Relaxed structures: Pm-3m TbZn(110) on P63/mmc Ru(0001)

4 cells of TbZn(110) on 11 of Ru(0001), with [001] along [5-4-10]; the film is strained by +2.0% and −4.3% in the plane and +0.7% along its normal. The learned potential PET-MAD placed the film on the substrate, for up to three pairs of terminations. DFT then relaxed up to 6 Å on each side of the interface, with the rest of the substrate held and the rest of the film rigid, and the same atoms of each slab alone.

The interface (66 Ru, 20 Tb and 20 Zn atoms), relaxed in r2SCAN+rVV10:
106
Lattice="-1.3496 7.0126 0 -9.4471 -2.3375 0 0 0 38.4" pbc="T T F"
Ru -9.446 -0.78 7.633
Ru -6.747 -0.78 7.633
Ru -4.048 -0.78 7.633
Ru -8.097 1.557 7.633
Ru -5.398 1.557 7.633
Ru -2.698 1.557 7.633
Ru -9.446 3.895 7.633
Ru -6.747 3.895 7.633
Ru -4.048 3.895 7.633
Ru -1.349 3.895 7.633
Ru -2.698 6.232 7.633
Ru -8.097 -1.558 9.686
Ru -9.447 0.78 9.686
Ru -6.748 0.779 9.686
Ru -4.049 0.78 9.686
Ru -1.349 0.779 9.686
Ru -8.097 3.117 9.686
Ru -5.398 3.117 9.686
Ru -2.699 3.117 9.686
Ru -6.748 5.455 9.686
Ru -4.049 5.455 9.686
Ru -1.349 5.455 9.686
Ru -9.448 -0.78 11.837
Ru -6.749 -0.78 11.837
Ru -4.049 -0.78 11.837
Ru -8.098 1.557 11.837
Ru -5.399 1.557 11.837
Ru -2.7 1.557 11.837
Ru -9.448 3.895 11.837
Ru -6.749 3.895 11.837
Ru -4.049 3.895 11.837
Ru -1.35 3.895 11.837
Ru -2.7 6.232 11.837
Ru -8.082 -1.556 13.984
Ru -9.447 0.775 13.979
Ru -6.732 0.776 13.985
Ru -4.039 0.785 13.996
Ru -1.346 0.783 13.984
Ru -8.09 3.117 13.981
Ru -5.384 3.117 13.984
Ru -2.69 3.111 13.992
Ru -1.345 5.44 13.981
Ru -6.745 5.455 13.975
Ru -4.045 5.455 13.988
Ru -9.431 -0.787 16.081
Ru -6.736 -0.784 16.112
Ru -4.05 -0.78 16.098
Ru -8.075 1.533 16.076
Ru -5.378 1.571 16.113
Ru -2.684 1.563 16.139
Ru -9.442 3.902 16.082
Ru -6.728 3.903 16.093
Ru -4.02 3.894 16.12
Ru -1.328 3.88 16.105
Ru -2.678 6.226 16.095
Ru -8.101 3.071 18.09
Ru -4.051 5.531 18.15
Ru -8.073 -1.597 18.208
Ru -9.398 0.734 18.172
Ru -1.261 0.739 18.186
Ru -6.709 0.829 18.215
Ru -4.057 0.772 18.228
Ru -2.647 3.142 18.235
Ru -5.391 3.16 18.188
Ru -6.757 5.443 18.184
Ru -1.334 5.435 18.198
Zn -4.711 -0.624 20.442
Zn -5.372 1.898 20.393
Zn -0.78 4.046 20.386
Zn -10.711 4.444 20.415
Tb -7.763 -0.02 20.635
Tb -2.418 1.396 20.601
Tb -7.706 3.737 20.597
Tb -3.664 4.617 20.624
Tb -5.019 0.692 23.128
Tb -10.411 3.028 23.08
Tb -9.74 -0.485 23.212
Zn -2.317 -0.488 23.195
Zn -7.718 1.861 23.185
Tb -5.706 4.203 23.217
Zn -7.049 -1.662 23.267
Zn -2.981 3.042 23.262
Zn -9.406 -2.233 25.704
Zn -4.683 -1.065 25.704
Tb -7.382 0.104 25.704
Zn -10.081 1.273 25.704
Tb -2.658 1.273 25.704
Zn -5.357 2.442 25.704
Tb -8.057 3.61 25.704
Tb -3.333 4.779 25.704
Tb -9.741 -0.483 28.188
Tb -5.017 0.686 28.188
Tb -10.416 3.023 28.188
Tb -5.692 4.192 28.188
Zn -7.038 -1.646 28.332
Zn -2.314 -0.477 28.332
Zn -7.713 1.86 28.332
Zn -2.989 3.029 28.332
Zn -9.403 -2.234 30.59
Zn -4.68 -1.066 30.59
Zn -10.078 1.272 30.59
Zn -5.355 2.441 30.59
Tb -7.378 0.102 30.796
Tb -2.654 1.271 30.796
Tb -8.053 3.609 30.796
Tb -3.329 4.777 30.796

The strained slab of Pm-3m TbZn(110) alone (20 Tb and 20 Zn atoms), relaxed in r2SCAN+rVV10:
40
Lattice="-1.3496 7.0126 0 -9.4471 -2.3375 0 0 0 24" pbc="T T F"
Tb -7.301 0.091 6.966
Tb -2.575 1.253 6.965
Tb -7.973 3.591 6.965
Tb -3.251 4.766 6.966
Zn -9.322 -2.247 7.075
Zn -4.602 -1.085 7.073
Zn -10 1.253 7.074
Zn -5.273 2.429 7.074
Zn -6.962 -1.667 9.393
Zn -2.237 -0.495 9.405
Zn -7.636 1.842 9.405
Zn -2.913 3.008 9.393
Tb -9.659 -0.497 9.503
Tb -4.937 0.671 9.489
Tb -10.336 3.008 9.49
Tb -5.61 4.178 9.503
Zn -9.323 -2.249 11.996
Zn -4.6 -1.081 11.996
Tb -7.299 0.088 11.996
Zn -9.998 1.257 11.996
Tb -2.575 1.257 11.996
Zn -5.274 2.426 11.996
Tb -7.973 3.594 11.996
Tb -3.25 4.763 11.996
Tb -9.658 -0.499 14.48
Tb -4.934 0.67 14.48
Tb -10.333 3.007 14.48
Tb -5.609 4.176 14.48
Zn -6.955 -1.662 14.624
Zn -2.231 -0.493 14.624
Zn -7.63 1.844 14.624
Zn -2.906 3.013 14.624
Zn -9.32 -2.25 16.883
Zn -4.597 -1.082 16.883
Zn -9.995 1.256 16.883
Zn -5.271 2.425 16.883
Tb -7.295 0.086 17.088
Tb -2.571 1.255 17.088
Tb -7.969 3.593 17.088
Tb -3.246 4.761 17.088
